Relaxed crystal structures

Cs4Ge3I10 (I4/mmm), relaxed in r2SCAN+rVV10:
{"group": "I4/mmm", "cell": {"a": 5.865, "c": 42.317}, "sites": [["Cs", "4e", 0, 0, 0.3009], ["Cs", "4e", 0, 0, 0.4325], ["Ge", "2a", 0, 0, 0], ["Ge", "4e", 0, 0, 0.1418], ["I", "4c", 0, 0.5, 0], ["I", "4e", 0, 0, 0.0697], ["I", "4e", 0, 0, 0.2109], ["I", "8g", 0, 0.5, 0.138]]}

CdGeI4 (C2/m), relaxed in r2SCAN+rVV10:
{"group": "C2/m", "cell": {"a": 15.664, "b": 4.237, "c": 7.322, "beta": 118.11}, "sites": [["Cd", "2a", 0, 0, 0], ["Ge", "2d", 0, 0.5, 0.5], ["I", "4i", 0.1263, 0, 0.7932], ["I", "4i", 0.3745, 0, 0.7083]]}

GeI2Br (C2/m), relaxed in r2SCAN+rVV10:
{"group": "C2/m", "cell": {"a": 6.88, "b": 12.528, "c": 7.607, "beta": 102.8}, "sites": [["Ge", "4i", 0.0536, 0, 0.1641], ["I", "8j", 0.2546, 0.1656, 0.2596], ["Br", "4i", 0.2342, 0, 0.7275]]}

AuGeI5 (C2/c), relaxed in r2SCAN+rVV10:
{"group": "C2/c", "cell": {"a": 10.491, "b": 19.115, "c": 6.94, "beta": 120.82}, "sites": [["Au", "4a", 0, 0, 0], ["Ge", "4e", 0, 0.3534, 0.25], ["I", "4e", 0, 0.9003, 0.25], ["I", "8f", 0.1354, 0.2739, 0.1232], ["I", "8f", 0.1863, 0.4282, 0.5727]]}

Cs2GeCl6 (Fm-3m), relaxed in r2SCANh:
{"group": "Fm-3m", "cell": {"a": 10.33}, "sites": [["Cs", "8c", 0.25, 0.25, 0.25], ["Ge", "4a", 0, 0, 0], ["Cl", "24e", 0.2235, 0, 0]]}

Cs2GeCl6 (Fm-3m), relaxed in r2SCAN:
{"group": "Fm-3m", "cell": {"a": 10.336}, "sites": [["Cs", "8c", 0.25, 0.25, 0.25], ["Ge", "4a", 0, 0, 0], ["Cl", "24e", 0.2242, 0, 0]]}

GeICl3 (P21/m), relaxed in r2SCAN+rVV10:
{"group": "P2_1/m", "cell": {"a": 6.002, "b": 8.921, "c": 6.981, "beta": 115.54}, "sites": [["Ge", "2e", 0.1969, 0.25, 0.0775], ["I", "2e", 0.078, 0.25, 0.6907], ["Cl", "2e", 0.8781, 0.25, 0.1396], ["Cl", "4f", 0.4084, 0.0579, 0.2316]]}

GeI3Br4 (Amm2), relaxed in r2SCAN+rVV10:
{"group": "Amm2", "cell": {"a": 8.062, "b": 12.051, "c": 6.428}, "sites": [["Ge", "2a", 0, 0, 0], ["I", "2b", 0.5, 0, 0.3327], ["I", "4e", 0.5, 0.2412, 0.3452], ["Br", "4c", 0.2243, 0, 0.7821], ["Br", "4d", 0, 0.1545, 0.2057]]}

Cs2GeI4 (I4/mmm), relaxed in r2SCAN+rVV10:
{"group": "I4/mmm", "cell": {"a": 5.828, "c": 18.968}, "sites": [["Cs", "4e", 0, 0, 0.3594], ["Ge", "2a", 0, 0, 0], ["I", "4c", 0, 0.5, 0], ["I", "4e", 0, 0, 0.1595]]}
